Relaxed structures: AgIn3P2Te2

In AgIn3P2Te2, one P atom in 8 was replaced by Si, S or Ge. All runs used one cell of 32 atoms, in which the atoms and the lattice relaxed.

AgIn3P2Te2 (P-4m2), relaxed in mBEEF (VASP):
{"group": "P-4m2", "cell": {"a": 4.323, "c": 12.668}, "sites": [["Ag", "1a", 0, 0, 0], ["In", "1d", 0, 0, 0.5], ["In", "2f", 0.5, 0.5, 0.2747], ["P", "2g", 0, 0.5, 0.3873], ["Te", "2g", 0, 0.5, 0.8651]]}

AgIn3P2Te2 (P-4m2), relaxed in HSE06 (our DFT code):
{"group": "P-4m2", "cell": {"a": 4.318, "c": 12.712}, "sites": [["Ag", "1a", 0, 0, 0], ["In", "1d", 0, 0, 0.5], ["In", "2f", 0.5, 0.5, 0.2763], ["P", "2g", 0, 0.5, 0.3881], ["Te", "2g", 0, 0.5, 0.862]]}

Si substituting for P in AgIn3P2Te2 (P-4m2), 1 in 8, relaxed in r2SCAN (our DFT code):
32
Lattice="0 8.6468 0 -8.617 0 0 4.3085 -4.3234 12.7573" pbc="T T T"
Ag 0 4.352 0.051
Ag 0 8.618 0.051
Te -6.422 -0.017 1.723
Te -2.195 -0.017 1.723
Te -6.422 4.34 1.723
Te -2.195 4.34 1.723
In -6.484 2.162 3.524
In -2.133 2.162 3.524
In -6.477 6.485 3.543
In -2.14 6.485 3.543
P -4.309 2.162 4.913
Si 0 2.162 4.948
P -4.309 6.485 4.949
P 0 6.485 4.982
In -4.309 0.011 6.37
In 0 0.023 6.372
In -4.309 4.313 6.37
In 0 4.3 6.372
P -2.168 -0.025 7.824
P 2.168 -0.025 7.824
P -2.168 4.348 7.824
P 2.168 4.348 7.824
In -2.178 2.162 9.196
In 2.178 2.162 9.196
In -2.197 -2.162 9.258
In 2.197 -2.162 9.258
Te 0 -2.162 11.015
Te -4.309 2.162 11.023
Te 0 2.162 10.959
Te -4.309 -2.162 11.106
Ag 0 0.022 12.702
Ag 0 4.301 12.702

Si substituting for P in AgIn3P2Te2 (P-4m2), 1 in 8, relaxed in PBEsol (our DFT code):
32
Lattice="0 8.6032 0 -8.5703 0 0 4.2851 -4.3016 12.598" pbc="T T T"
Ag 0 4.331 0.05
Ag 0 8.574 0.05
Te -6.387 -0.016 1.663
Te -2.183 -0.016 1.663
Te -6.387 4.318 1.663
Te -2.183 4.318 1.663
In -6.448 2.151 3.459
In -2.123 2.151 3.459
In -6.442 6.452 3.481
In -2.129 6.452 3.481
P -4.285 2.151 4.839
Si 0 2.151 4.877
P -4.285 6.452 4.878
P 0 6.452 4.913
In -4.285 0.012 6.289
In 0 0.021 6.295
In -4.285 4.29 6.289
In 0 4.281 6.295
P -2.156 -0.025 7.736
P 2.156 -0.025 7.736
P -2.156 4.327 7.736
P 2.156 4.327 7.736
In -2.167 2.151 9.098
In 2.167 2.151 9.098
In -2.189 -2.151 9.162
In 2.189 -2.151 9.162
Te 0 -2.151 10.915
Te -4.285 2.151 10.928
Te 0 2.151 10.86
Te -4.285 -2.151 11.015
Ag 0 0.021 12.54
Ag 0 4.281 12.54

Si substituting for P in AgIn3P2Te2 (P-4m2), 1 in 8, relaxed in mBEEF (VASP):
32
Lattice="0 8.6512 0 -8.6189 0 0 4.3094 -4.3256 12.7078" pbc="T T T"
Ag 0 4.353 0.046
Ag 0 8.624 0.046
Te -6.43 -0.019 1.692
Te -2.189 -0.019 1.692
Te -6.43 4.344 1.692
Te -2.189 4.344 1.692
In -6.492 2.163 3.489
In -2.127 2.163 3.489
In -6.482 6.488 3.517
In -2.137 6.488 3.517
P -4.309 2.163 4.875
Si 0 2.163 4.916
P -4.309 6.488 4.924
P 0 6.488 4.956
In -4.309 0.018 6.343
In 0 0.027 6.341
In -4.309 4.307 6.343
In 0 4.299 6.341
P -2.166 -0.023 7.802
P 2.166 -0.023 7.802
P -2.166 4.349 7.802
P 2.166 4.349 7.802
In -2.194 -2.163 9.241
In 2.194 -2.163 9.241
In -2.166 2.163 9.18
In 2.166 2.163 9.18
Te 0 -2.163 11.002
Te -4.309 2.163 10.995
Te 0 2.163 10.954
Te -4.309 -2.163 11.082
Ag 0 0.017 12.667
Ag 0 4.309 12.667

Si substituting for P in AgIn3P2Te2 (P-4m2), 1 in 8, relaxed in HSE06 (our DFT code):
32
Lattice="0 8.6277 0 -8.6033 0 0 4.3017 -4.3139 12.8021" pbc="T T T"
Ag 0 4.344 0.047
Ag 0 8.598 0.047
Te -6.413 -0.015 1.747
Te -2.191 -0.015 1.747
Te -6.413 4.329 1.747
Te -2.191 4.329 1.747
In -6.471 2.157 3.542
In -2.132 2.157 3.542
In -6.466 6.471 3.559
In -2.137 6.471 3.559
P -4.302 2.157 4.938
Si 0 2.157 4.971
P -4.302 6.471 4.967
P 0 6.471 4.998
In -4.302 0.009 6.394
In 0 0.02 6.398
In -4.302 4.304 6.394
In 0 4.294 6.398
P -2.165 -0.026 7.85
P 2.165 -0.026 7.85
P -2.165 4.339 7.85
P 2.165 4.339 7.85
In -2.173 2.157 9.223
In 2.173 2.157 9.223
In -2.19 -2.157 9.287
In 2.19 -2.157 9.287
Te 0 -2.157 11.036
Te -4.302 2.157 11.041
Te 0 2.157 10.98
Te -4.302 -2.157 11.122
Ag 0 0.025 12.747
Ag 0 4.289 12.747

S substituting for P in AgIn3P2Te2 (P-4m2), 1 in 8, relaxed in r2SCAN (our DFT code):
32
Lattice="0 8.7066 0 -8.7079 0 0 4.3539 -4.3533 12.6399" pbc="T T T"
Ag -4.354 0.006 0.01
Ag -4.354 4.347 0.01
Te -6.544 0.002 1.716
Te -2.164 0.002 1.716
Te -6.544 4.351 1.716
Te -2.164 4.351 1.716
In -6.459 2.177 3.471
In -2.248 2.177 3.471
In -6.512 6.53 3.477
In -2.196 6.53 3.477
S 0 2.177 4.907
P -4.354 6.53 4.904
P 0 6.53 4.858
P -4.354 2.177 4.951
In 0 -0.068 6.342
In -4.354 -0.017 6.334
In -4.354 4.37 6.334
In 0 4.421 6.342
P -2.171 0.005 7.736
P 2.171 0.005 7.736
P -2.171 4.348 7.736
P 2.171 4.348 7.736
In -2.173 -2.177 9.154
In 2.173 -2.177 9.154
In -2.164 2.177 9.16
In 2.164 2.177 9.16
Te -4.354 -2.177 10.915
Te 0 -2.177 10.921
Te -4.354 2.177 10.909
Te 0 2.177 10.937
Ag -4.354 0.001 12.617
Ag -4.354 4.352 12.617

S substituting for P in AgIn3P2Te2 (P-4m2), 1 in 8, relaxed in PBEsol (our DFT code):
32
Lattice="0 8.6809 0 -8.6596 0 0 4.3298 -4.3404 12.4468" pbc="T T T"
Ag -4.33 0.009 0.015
Ag -4.33 4.332 0.015
Te -6.511 0.001 1.645
Te -2.148 0.001 1.645
Te -6.511 4.339 1.645
Te -2.148 4.339 1.645
In -6.426 2.17 3.394
In -2.234 2.17 3.394
In -6.474 6.511 3.402
In -2.185 6.511 3.402
S 0 2.17 4.822
P -4.33 6.511 4.822
P 0 6.511 4.772
P -4.33 2.17 4.868
In 0 -0.067 6.244
In -4.33 -0.017 6.237
In -4.33 4.357 6.237
In 0 4.408 6.244
P -2.159 0.007 7.632
P 2.159 0.007 7.632
P -2.159 4.334 7.632
P 2.159 4.334 7.632
In -2.154 -2.17 9.029
In 2.154 -2.17 9.029
In -2.148 2.17 9.042
In 2.148 2.17 9.042
Te -4.33 -2.17 10.784
Te 0 -2.17 10.805
Te -4.33 2.17 10.788
Te 0 2.17 10.826
Ag -4.33 -0.003 12.415
Ag -4.33 4.343 12.415

S substituting for P in AgIn3P2Te2 (P-4m2), 1 in 8, relaxed in mBEEF (VASP):
32
Lattice="0 8.7156 0 -8.7118 0 0 4.3559 -4.3578 12.6068" pbc="T T T"
Ag -4.356 0.011 0.013
Ag -4.356 4.347 0.013
Te -6.55 0.001 1.679
Te -2.162 0.001 1.679
Te -6.55 4.357 1.679
Te -2.162 4.357 1.679
In -6.469 2.179 3.431
In -2.243 2.179 3.431
In -6.507 6.537 3.439
In -2.204 6.537 3.439
P 0 6.537 4.829
P -4.356 2.179 4.921
S 0 2.179 4.899
P -4.356 6.537 4.886
In 0 -0.083 6.34
In -4.356 -0.011 6.321
In -4.356 4.369 6.321
In 0 4.441 6.34
P -2.174 0.005 7.73
P 2.174 0.005 7.73
P -2.174 4.353 7.73
P 2.174 4.353 7.73
In -2.174 -2.179 9.155
In 2.174 -2.179 9.155
In -2.159 2.179 9.163
In 2.159 2.179 9.163
Te -4.356 -2.179 10.911
Te 0 -2.179 10.918
Te -4.356 2.179 10.901
Te 0 2.179 10.943
Ag -4.356 0.004 12.57
Ag -4.356 4.354 12.57

S substituting for P in AgIn3P2Te2 (P-4m2), 1 in 8, relaxed in HSE06 (our DFT code):
32
Lattice="0 8.6683 0 -8.7144 0 0 4.3572 -4.3341 12.6844" pbc="T T T"
Ag -4.357 0.005 0.011
Ag -4.357 4.329 0.011
Te -6.545 -0.002 1.737
Te -2.169 -0.002 1.737
Te -6.545 4.336 1.737
Te -2.169 4.336 1.737
In -6.468 2.167 3.491
In -2.247 2.167 3.491
In -6.518 6.501 3.497
In -2.197 6.501 3.497
S 0 2.167 4.926
P -4.357 6.501 4.921
P 0 6.501 4.881
P -4.357 2.167 4.957
In 0 -0.066 6.373
In -4.357 -0.014 6.351
In -4.357 4.348 6.351
In 0 4.4 6.373
P -2.177 0.002 7.759
P 2.177 0.002 7.759
P -2.177 4.332 7.759
P 2.177 4.332 7.759
In -2.177 -2.167 9.189
In 2.177 -2.167 9.189
In -2.168 2.167 9.187
In 2.168 2.167 9.187
Te -4.357 -2.167 10.937
Te 0 -2.167 10.936
Te -4.357 2.167 10.922
Te 0 2.167 10.944
Ag -4.357 0.001 12.673
Ag -4.357 4.333 12.673

Ge substituting for P in AgIn3P2Te2 (P-4m2), 1 in 8, relaxed in r2SCAN (our DFT code):
32
Lattice="0 8.658 0 -8.6256 0 0 4.3128 -4.329 12.7628" pbc="T T T"
Ag 0 4.365 0.054
Ag 0 8.622 0.054
Te -6.425 -0.023 1.717
Te -2.201 -0.023 1.717
Te -6.425 4.352 1.717
Te -2.201 4.352 1.717
In -6.472 2.164 3.505
In -2.154 2.164 3.505
In -6.481 6.493 3.544
In -2.145 6.493 3.544
P -4.313 2.164 4.92
Ge 0 2.164 4.954
P -4.313 6.493 4.951
P 0 6.493 4.979
In -4.313 0.008 6.373
In 0 0.002 6.393
In -4.313 4.321 6.373
In 0 4.327 6.393
P -2.175 -0.03 7.834
P 2.175 -0.03 7.834
P -2.175 4.358 7.834
P 2.175 4.358 7.834
In -2.182 2.164 9.197
In 2.182 2.164 9.197
In -2.206 -2.164 9.273
In 2.206 -2.164 9.273
Te 0 -2.164 11.019
Te -4.313 2.164 11.025
Te 0 2.164 10.955
Te -4.313 -2.164 11.126
Ag 0 0.026 12.698
Ag 0 4.303 12.698

Ge substituting for P in AgIn3P2Te2 (P-4m2), 1 in 8, relaxed in PBEsol (our DFT code):
32
Lattice="0 8.6162 0 -8.5791 0 0 4.2895 -4.3081 12.6033" pbc="T T T"
Ag 0 4.344 0.054
Ag 0 8.58 0.054
Te -6.388 -0.024 1.657
Te -2.191 -0.024 1.657
Te -6.388 4.332 1.657
Te -2.191 4.332 1.657
In -6.434 2.154 3.439
In -2.145 2.154 3.439
In -6.446 6.462 3.481
In -2.134 6.462 3.481
P -4.29 2.154 4.846
Ge 0 2.154 4.882
P -4.29 6.462 4.881
P 0 6.462 4.909
In -4.29 0.009 6.292
In 0 -0.001 6.317
In -4.29 4.299 6.292
In 0 4.309 6.317
P -2.163 -0.03 7.746
P 2.163 -0.03 7.746
P -2.163 4.338 7.746
P 2.163 4.338 7.746
In -2.171 2.154 9.099
In 2.171 2.154 9.099
In -2.2 -2.154 9.177
In 2.2 -2.154 9.177
Te 0 -2.154 10.918
Te -4.29 2.154 10.93
Te 0 2.154 10.854
Te -4.29 -2.154 11.036
Ag 0 0.024 12.533
Ag 0 4.284 12.533

Ge substituting for P in AgIn3P2Te2 (P-4m2), 1 in 8, relaxed in HSE06 (our DFT code):
32
Lattice="0 8.6395 0 -8.6156 0 0 4.3078 -4.3198 12.8052" pbc="T T T"
Ag 0 4.356 0.05
Ag 0 8.603 0.05
Te -6.417 -0.022 1.741
Te -2.199 -0.022 1.741
Te -6.417 4.342 1.741
Te -2.199 4.342 1.741
In -6.459 2.16 3.52
In -2.156 2.16 3.52
In -6.473 6.48 3.559
In -2.143 6.48 3.559
P -4.308 2.16 4.943
Ge 0 2.16 4.975
P -4.308 6.48 4.969
P 0 6.48 4.995
In -4.308 0.006 6.396
In 0 -0.003 6.419
In -4.308 4.314 6.396
In 0 4.322 6.419
P -2.173 -0.03 7.858
P 2.173 -0.03 7.858
P -2.173 4.35 7.858
P 2.173 4.35 7.858
In -2.178 2.16 9.223
In 2.178 2.16 9.223
In -2.201 -2.16 9.301
In 2.201 -2.16 9.301
Te 0 -2.16 11.038
Te -4.308 2.16 11.041
Te 0 2.16 10.974
Te -4.308 -2.16 11.139
Ag 0 0.029 12.739
Ag 0 4.291 12.739
